Relaxed crystal structures

Sc4Ni3Ru (Im-3m), relaxed in r2SCAN:
{"group": "Im-3m", "cell": {"a": 6.321}, "sites": [["Ru", "2a", 0, 0, 0], ["Ni", "6b", 0, 0.5, 0.5], ["Sc", "8c", 0.25, 0.25, 0.25]]}

Ni3Pt4Al (I4/mmm), relaxed in r2SCAN:
{"group": "I4/mmm", "cell": {"a": 3.871, "c": 14.253}, "sites": [["Ni", "2a", 0, 0, 0], ["Ni", "4e", 0, 0, 0.2487], ["Pt", "8g", 0, 0.5, 0.1251], ["Al", "2b", 0, 0, 0.5]]}

La4Ni3Zn (Pmm2), relaxed in r2SCAN:
{"group": "Pmm2", "cell": {"a": 3.917, "b": 4.528, "c": 10.812}, "sites": [["La", "1a", 0, 0, 0], ["La", "1b", 0, 0.5, 0.291], ["La", "1c", 0.5, 0, 0.5055], ["La", "1d", 0.5, 0.5, 0.7614], ["Ni", "1a", 0, 0, 0.6974], ["Ni", "1b", 0, 0.5, 0.5656], ["Ni", "1c", 0.5, 0, 0.1999], ["Zn", "1d", 0.5, 0.5, 0.0764]]}

ScNi3Pt4 (I4/mmm), relaxed in r2SCAN:
{"group": "I4/mmm", "cell": {"a": 3.889, "c": 14.801}, "sites": [["Ni", "2a", 0, 0, 0], ["Ni", "4e", 0, 0, 0.2477], ["Pt", "8g", 0, 0.5, 0.1309], ["Sc", "2b", 0, 0, 0.5]]}
